Relaxed surfaces of CeN2Cd (P3m1)

Miller indices refer to the conventional cell with roughly a = 3.6 Å, c = 5.5 Å. A slab's termination, or an adsorbate's site, needn't be the most stable one. Unless it was free, the lattice is the bulk crystal's, which may come from another functional.

A (01-11) slab (12 Cd, 12 Ce and 24 N atoms), relaxed in r2SCAN with the first 24 atoms held:
48
Lattice="6.7055 0 0 1.9593 6.9795 0 0 0 32.038" pbc="T T F"
Cd 6.564 0.04 12.226
Cd 7.543 3.53 12.226
N 1.839 1.366 12.562
N 2.818 4.856 12.562
Ce 3.957 2.654 12.818
Ce 4.937 6.144 12.818
N 4.747 0.55 13.276
N 5.726 4.04 13.276
Cd 1.817 1.372 14.969
Cd 2.797 4.862 14.969
N 3.798 2.699 15.305
N 4.778 6.188 15.305
Ce 4.937 0.497 15.561
Ce 5.916 3.986 15.561
N 6.706 1.882 16.019
N 7.686 5.372 16.019
Cd 3.777 2.705 17.712
Cd 4.756 6.194 17.712
N 4.778 0.541 18.048
N 5.757 4.031 18.048
Ce 6.896 1.829 18.304
Ce 7.876 5.319 18.304
N 1.96 3.215 18.762
N 2.94 6.704 18.762
N 4.763 6.192 9.183
Cd 6.853 5.603 9.373
Cd 5.747 2.183 9.817
N 7.638 3.498 9.835
N 6.633 0.036 9.899
Ce 1.992 1.298 10.047
Ce 3 4.827 10.082
N 3.759 2.709 10.376
N 4.839 6.174 10.577
Cd 4.789 0.531 20.507
Cd 5.751 4.031 20.533
N 7.731 5.352 20.717
N 6.741 1.875 20.767
Ce 2.127 3.176 21.05
Ce 3.124 6.658 21.085
N 2.972 1.067 21.535
N 3.927 4.546 21.582
Cd 6.717 1.86 23.316
Cd 7.385 5.407 23.337
N 2.082 3.151 23.444
N 3.17 6.715 23.452
Ce 3.137 1.096 23.725
Ce 3.954 4.449 23.777
N 4.783 2.473 24.056

A (11-20) slab (7 Cd, 7 Ce and 14 N atoms), relaxed in r2SCAN:
28
Lattice="5.6414 0 0 0 6.2781 0 0 0 26.454" pbc="T T F"
Cd 2.815 0.312 7.794
N 1.045 1.387 7.84
Ce 5.57 3.201 7.886
N 4.297 5.112 8.011
Ce 0.003 0.089 9.536
N 0.981 4.257 9.498
N 4.445 2.166 9.632
Cd 3.126 4.095 9.749
N 1.03 1.097 11.395
Cd 3.186 1.086 11.442
Ce 0.126 3.193 11.421
N 4.382 5.29 11.445
Ce 0.103 0.055 13.227
N 4.408 2.15 13.227
N 1.06 4.232 13.227
Cd 3.217 4.234 13.227
Cd 3.186 1.086 15.012
Ce 0.126 3.193 15.033
N 4.382 5.29 15.009
N 1.03 1.097 15.059
Cd 3.126 4.095 16.705
N 4.445 2.166 16.822
Ce 0.003 0.089 16.918
N 0.981 4.257 16.956
N 4.297 5.112 18.443
N 1.045 1.387 18.614
Ce 5.57 3.201 18.568
Cd 2.815 0.312 18.66

A (01-11) slab (6 Cd, 6 Ce and 12 N atoms), relaxed in r2SCAN with the first 8 atoms held:
24
Lattice="3.6247 0 0 -1.8123 6.4559 0 0 0 30.3451" pbc="T T F"
Cd 1.812 6.309 13.276
N 1.812 1.401 13.612
Ce 0 3.092 13.868
N 1.812 4.421 14.326
Cd 1.812 1.379 16.019
N 0 2.927 16.355
Ce 1.812 4.619 16.611
N 0 5.948 17.069
Cd 1.81 3.388 8.147
N -0.001 4.829 8.226
Ce 1.812 6.448 8.415
N 1.812 1.332 8.691
Cd -0.002 4.819 10.625
N 1.813 6.351 10.784
Ce 1.812 1.569 11.142
N 0 2.869 11.503
Cd 0.001 2.926 18.865
N 1.812 4.444 19.014
Ce 0.002 6.13 19.4
N 0.002 1.014 19.843
Cd 1.805 4.44 21.693
N 0.003 5.965 21.762
Ce 0.002 1.2 22.118
N 1.815 2.418 22.349

A (01-12) slab (7 Cd, 7 Ce and 14 N atoms), relaxed in r2SCAN with the first 12 atoms held:
28
Lattice="3.6247 0 0 0 8.4404 0 0 0 28.6613" pbc="T T F"
Ce 0 4.7 11.986
N 1.812 6.106 11.987
N 1.812 3.017 12.293
Cd 0 1.444 12.479
N 0 0 14.085
Ce 1.812 7.035 14.084
N 0 5.352 14.392
Cd 1.812 3.779 14.577
Ce 0 0.93 16.182
N 1.812 2.335 16.183
N 1.812 7.687 16.49
Cd 0 6.114 16.675
N 1.812 1.308 7.849
Ce 0 0.054 7.862
N 1.812 6.858 8.208
Cd 0 5.499 8.568
Ce 1.812 2.4 9.81
N 0 3.804 9.849
N 0 0.713 10.167
Cd 1.812 7.635 10.462
Ce 1.812 3.326 18.236
N 0 4.715 18.326
N 0 1.563 18.576
Cd 1.812 0.001 18.834
N 1.812 6.866 20.299
Ce 0 5.656 20.423
N 1.812 3.832 20.642
Cd 0 2.492 20.694

A (01-13) slab (7 Cd, 7 Ce and 14 N atoms), relaxed in r2SCAN with the first 10 atoms held:
28
Lattice="3.6247 0 0 -1.8123 10.9776 0 0 0 26.6325" pbc="T T F"
Ce 0 5.409 11.284
N 1.812 3.816 11.907
Cd 0 2.307 12.39
N 0 9.482 12.629
Ce 1.812 8.102 12.897
N 0 6.509 13.52
Cd 1.812 5 14.003
N 0 1.197 14.243
Ce 0 10.795 14.51
N 1.812 9.202 15.133
N 1.812 1.274 7.889
Ce 0 0.077 8.168
N 0 9.489 8.827
Cd 1.812 8.229 9.419
N 0 4.124 9.527
Ce 1.812 2.831 9.562
N 0 1.145 10.311
Cd 0 10.739 10.844
N 1.812 6.853 11.057
Cd 0 7.629 15.625
N 1.812 3.937 15.913
Ce 0 2.616 16.04
N 1.812 0.827 16.875
Cd 1.812 10.431 17.08
N 0 6.453 17.44
Ce 1.812 5.294 17.789
N 0 3.551 18.322
Cd 1.812 2.25 18.665
